Relaxed structures: YInO3

In YInO3, every O atom was replaced by S or Se. Each began in the structure of YInO3, and the atoms and the lattice relaxed within its symmetry.

YInO3 (Pnma), relaxed in LDA (CP2K):
{"group": "Pnma", "cell": {"a": 5.758, "b": 8.036, "c": 5.424}, "sites": [["In", "4a", 0, 0, 0], ["O", "4c", 0.0725, 0.75, 0.1477], ["O", "8d", 0.191, 0.5768, 0.6866], ["Y", "4c", 0.0669, 0.25, 0.4756]]}

YInS3 (Pnma), relaxed in PBEsol (our DFT code):
{"group": "Pnma", "cell": {"a": 7.054, "b": 9.45, "c": 6.423}, "sites": [["In", "4a", 0, 0, 0], ["S", "4c", 0.0577, 0.75, 0.1597], ["S", "8d", 0.1769, 0.5724, 0.673], ["Y", "4c", 0.1077, 0.25, 0.4552]]}

YInS3 (Pnma), relaxed in r2SCAN+D3(BJ)-ATM (our DFT code):
{"group": "Pnma", "cell": {"a": 7.054, "b": 9.59, "c": 6.454}, "sites": [["In", "4a", 0, 0, 0], ["S", "4c", 0.0557, 0.75, 0.1555], ["S", "8d", 0.1791, 0.5729, 0.6765], ["Y", "4c", 0.1037, 0.25, 0.4567]]}

YInSe3 (Pnma), relaxed in PBEsol (our DFT code):
{"group": "Pnma", "cell": {"a": 7.416, "b": 9.806, "c": 6.715}, "sites": [["In", "4a", 0, 0, 0], ["Se", "4c", 0.0573, 0.75, 0.1653], ["Se", "8d", 0.1724, 0.5712, 0.6682], ["Y", "4c", 0.1162, 0.25, 0.4513]]}

YInSe3 (Pnma), relaxed in r2SCAN+D3(BJ)-ATM (our DFT code):
{"group": "Pnma", "cell": {"a": 7.386, "b": 10.04, "c": 6.74}, "sites": [["In", "4a", 0, 0, 0], ["Se", "4c", 0.0539, 0.75, 0.1597], ["Se", "8d", 0.1755, 0.5732, 0.6741], ["Y", "4c", 0.1113, 0.25, 0.4525]]}

YInSe3 (Pnma), relaxed in LDA (CP2K):
{"group": "Pnma", "cell": {"a": 7.372, "b": 9.699, "c": 6.673}, "sites": [["In", "4a", 0, 0, 0], ["Se", "4c", 0.0593, 0.75, 0.1675], ["Se", "8d", 0.1719, 0.5714, 0.6668], ["Y", "4c", 0.1169, 0.25, 0.4517]]}
